Relaxed surfaces of RhNi7As7SSe8 (P1)

Miller indices refer to the conventional cell with roughly a = 5.9 Å, b = 8.3 Å, c = 8.3 Å, alpha = 90.1°, beta = 89.8°, gamma = 90.1°. A slab's termination, or an adsorbate's site, needn't be the most stable one. Unless it was free, the lattice is the bulk crystal's, which may come from another functional.

A (100) slab (28 As, 28 Ni, 4 Rh, 4 S and 32 Se atoms), relaxed in r2SCAN with the first 48 atoms held:
96
Lattice="8.3187 0 0 -0.0298 16.5591 0 0 0 24.5269" pbc="T T F"
As 3.174 0.006 10.071
As 4.169 3.131 10.073
As 7.315 4.098 10.061
S 0.004 7.328 10.15
As 3.159 8.285 10.071
As 4.154 11.411 10.073
As 7.3 12.378 10.061
S -0.011 15.607 10.15
Ni 2.115 2.053 10.796
Ni 6.241 2.07 10.784
Ni 2.037 6.243 10.768
Ni 6.298 6.202 10.766
Ni 2.1 10.333 10.796
Ni 6.227 10.35 10.784
Ni 2.022 14.523 10.768
Ni 6.283 14.481 10.766
Se 5.157 0.001 11.493
Se 0.016 0.939 11.501
Se 0.968 4.107 11.498
Se 4.156 5.125 11.488
Se 5.142 8.28 11.493
Se 0.001 9.218 11.501
Se 0.953 12.387 11.498
Se 4.141 13.405 11.488
Se 3.093 2.071 13.031
Se 6.239 3.054 13.026
Se 3.078 10.351 13.031
Se 6.224 11.334 13.026
Se 7.207 6.154 13.08
Se 2.127 7.167 13.063
Se 7.192 14.433 13.08
Se 2.112 15.447 13.063
Rh 0.005 0.017 13.813
Ni 0.026 4.11 13.755
Ni 4.148 4.155 13.753
Rh -0.01 8.297 13.813
Ni 4.184 8.278 13.762
Ni 0.011 12.389 13.755
Ni 4.133 12.435 13.753
Ni 4.169 16.557 13.762
As 6.212 1.083 14.467
As 1.115 2.105 14.47
As 2.089 5.181 14.466
As 5.208 6.192 14.472
As 6.197 9.363 14.467
As 1.1 10.385 14.47
As 2.074 13.46 14.466
As 5.193 14.471 14.472
Se 2.262 7.287 7.131
Se 2.247 15.567 7.131
Se 3.257 2.152 7.167
Se 6.364 3.167 7.163
Se 7.399 6.221 7.168
Se 3.242 10.432 7.167
Se 6.349 11.446 7.163
Se 7.384 14.5 7.168
Ni 4.232 0.072 7.994
Ni 4.281 4.145 7.978
Ni 0.069 4.195 7.991
Ni 4.217 8.351 7.994
Ni 4.266 12.425 7.978
Ni 0.054 12.474 7.991
Rh 0.121 -0.001 8.081
Rh 0.106 8.279 8.081
As 2.177 5.249 8.45
As 2.162 13.528 8.45
As 6.291 1.128 8.504
As 1.214 2.147 8.499
As 5.32 6.224 8.46
As 6.276 9.407 8.504
As 1.199 10.426 8.499
As 5.305 14.504 8.46
As 3.274 0.101 16.062
As 4.243 3.262 16.099
As 7.408 4.198 16.062
S 0.075 7.416 16.126
As 3.259 8.381 16.062
As 4.228 11.541 16.099
As 7.393 12.477 16.062
S 0.06 15.696 16.126
Ni 6.362 2.133 16.544
Ni 2.14 6.292 16.539
Ni 6.315 6.359 16.538
Ni 6.347 10.413 16.544
Ni 2.125 14.571 16.539
Ni 6.3 14.638 16.538
Ni 2.133 2.187 16.551
Ni 2.118 10.466 16.551
Se 5.3 0.177 17.405
Se 0.123 1.16 17.353
Se 1.122 4.236 17.407
Se 4.259 5.335 17.391
Se 5.285 8.456 17.405
Se 0.108 9.439 17.353
Se 1.107 12.515 17.407
Se 4.244 13.615 17.391

A (01-1) slab (28 As, 28 Ni, 4 Rh, 4 S and 32 Se atoms), relaxed in r2SCAN with the first 48 atoms held:
96
Lattice="5.8557 0 0 -0.0486 23.4524 0 0 0 24.587" pbc="T T F"
As 0.684 3.692 10.108
Se 3.553 5.184 10.115
As 0.67 9.476 10.112
As 0.66 15.418 10.108
Se 3.528 16.91 10.115
As 0.646 21.202 10.112
Se 3.554 11.071 10.156
Se 3.529 22.798 10.156
Rh 0.031 0.008 10.806
Ni 5.815 5.879 10.8
Ni 2.851 8.797 10.847
Rh 0.007 11.735 10.806
Ni 5.791 17.605 10.8
Ni 2.827 20.523 10.847
Ni 2.834 2.905 10.863
Ni 2.81 14.632 10.863
S 2.221 0.676 11.494
Se 5.148 2.301 11.543
As 2.132 6.579 11.533
Se 5.087 8.097 11.529
S 2.197 12.402 11.494
Se 5.123 14.027 11.543
As 2.108 18.306 11.533
Se 5.063 19.823 11.529
As 2.121 9.491 13.044
As 2.096 21.217 13.044
As 2.123 3.669 13.069
Se 5.084 5.174 13.055
Se 5.109 11.017 13.113
As 2.099 15.395 13.069
Se 5.06 16.9 13.055
Se 5.085 22.744 13.113
Ni 2.836 0.003 13.699
Ni 2.84 5.863 13.749
Ni 2.812 11.729 13.699
Ni 2.815 17.589 13.749
Ni 5.816 2.939 13.796
Ni 5.812 8.778 13.78
Ni 5.792 14.666 13.796
Ni 5.787 20.504 13.78
As 0.664 6.588 14.435
As 0.64 18.314 14.435
As 0.675 0.724 14.495
Se 3.56 2.27 14.458
Se 3.543 8.093 14.45
As 0.65 12.45 14.495
Se 3.536 13.996 14.458
Se 3.519 19.82 14.45
Se 4.946 5.134 7.131
Se 4.902 10.996 7.134
Se 4.921 16.861 7.131
Se 4.878 22.722 7.134
As 1.897 3.757 7.211
As 1.87 9.653 7.213
As 1.872 15.483 7.211
As 1.846 21.379 7.213
Ni 5.718 2.998 8.02
Ni 2.76 5.819 7.994
Ni 5.689 8.868 8.025
Ni 2.754 11.671 8.008
Ni 5.694 14.724 8.02
Ni 2.736 17.545 7.994
Ni 5.664 20.595 8.025
Ni 2.729 23.397 8.008
As 0.578 0.699 8.444
Se 3.465 2.246 8.378
Se 3.444 8.134 8.391
As 0.554 12.425 8.444
Se 3.441 13.972 8.378
Se 3.42 19.86 8.391
As 0.542 6.564 8.462
As 0.518 18.29 8.462
As 0.57 3.588 16.104
As 0.568 9.511 16.127
As 0.546 15.314 16.104
As 0.544 21.237 16.127
Se 3.468 5.204 16.203
Se 3.43 11.006 16.244
Se 3.444 16.93 16.203
Se 3.406 22.732 16.244
Ni 5.715 0.059 16.577
Ni 2.772 2.868 16.598
Rh 5.798 5.941 16.617
Ni 2.758 8.699 16.626
Ni 5.691 11.786 16.577
Ni 2.747 14.594 16.598
Rh 5.773 17.667 16.617
Ni 2.734 20.425 16.626
S 2.035 6.681 17.312
S 2.01 18.407 17.312
As 1.893 0.824 17.371
As 1.869 12.55 17.371
Se 4.935 2.215 17.462
Se 4.967 8.157 17.498
Se 4.911 13.941 17.462
Se 4.943 19.884 17.498

A (011) slab (28 As, 28 Ni, 4 Rh, 4 S and 32 Se atoms), relaxed in r2SCAN with the first 48 atoms held:
96
Lattice="5.8557 0 0 -0.0482 23.4947 0 0 0 24.5713" pbc="T T F"
As 2.147 2.317 10.095
As 2.145 8.166 10.137
As 0.684 11.104 10.087
As 2.123 14.064 10.095
As 2.121 19.913 10.137
As 0.66 22.851 10.087
As 0.694 5.234 10.166
As 0.67 16.981 10.166
Ni 5.841 3.047 10.822
Ni 2.876 5.973 10.842
Ni 5.836 8.906 10.846
Ni 5.817 14.795 10.822
Ni 2.852 17.72 10.842
Ni 5.812 20.653 10.846
Ni 2.858 0.115 10.87
Ni 2.834 11.862 10.87
Se 5.172 0.798 11.471
Se 3.584 3.713 11.488
Se 5.111 6.658 11.538
Se 3.567 9.579 11.528
Se 5.148 12.545 11.471
Se 3.56 15.46 11.488
Se 5.087 18.405 11.538
Se 3.543 21.326 11.528
As 0.699 3.757 13.034
As 0.688 9.57 13.033
As 0.675 15.505 13.034
As 0.664 21.318 13.033
S 2.245 0.756 13.097
As 2.156 6.669 13.055
S 2.221 12.504 13.097
As 2.132 18.416 13.055
Rh 0.055 0.071 13.767
Ni 2.86 2.964 13.759
Ni 5.84 5.939 13.76
Ni 2.864 8.888 13.762
Rh 0.031 11.818 13.767
Ni 2.836 14.711 13.759
Ni 5.815 17.687 13.76
Ni 2.84 20.635 13.762
Se 3.578 11.172 14.433
Se 3.554 22.919 14.433
Se 5.158 2.382 14.473
Se 3.577 5.257 14.458
Se 5.109 8.198 14.453
Se 5.134 14.129 14.473
Se 3.553 17.004 14.458
Se 5.085 19.945 14.453
As 0.804 3.878 7.134
As 0.78 15.625 7.134
As 2.085 1.013 7.196
As 0.794 9.82 7.184
As 2.061 12.76 7.196
As 0.769 21.568 7.184
S 2.203 6.843 7.278
S 2.179 18.591 7.278
Ni 0.059 0.136 7.985
Ni 2.85 3.073 7.996
Rh 0.105 6.021 7.971
Ni 2.83 8.918 7.998
Ni 0.035 11.883 7.985
Ni 2.826 14.82 7.996
Rh 0.081 17.769 7.971
Ni 2.806 20.665 7.998
Se 3.569 11.177 8.317
Se 3.545 22.924 8.317
Se 5.149 2.385 8.375
Se 3.602 5.352 8.377
Se 5.149 8.343 8.44
Se 5.125 14.133 8.375
Se 3.578 17.1 8.377
Se 5.125 20.09 8.44
As 0.676 5.351 16.107
As 2.173 8.303 16.103
As 0.681 11.233 16.148
As 0.652 17.098 16.107
As 2.149 20.05 16.103
As 0.657 22.98 16.148
As 2.192 2.406 16.166
As 2.168 14.153 16.166
Ni 2.969 0.192 16.592
Ni 5.775 3.107 16.631
Ni 2.944 6.058 16.595
Ni 5.782 8.998 16.586
Ni 2.945 11.939 16.592
Ni 5.751 14.854 16.631
Ni 2.92 17.806 16.595
Ni 5.758 20.746 16.586
Se 5.129 6.832 17.424
Se 3.623 9.774 17.391
Se 5.105 18.579 17.424
Se 3.599 21.521 17.391
Se 5.092 0.957 17.454
Se 3.603 3.889 17.47
Se 5.068 12.704 17.454
Se 3.579 15.637 17.47
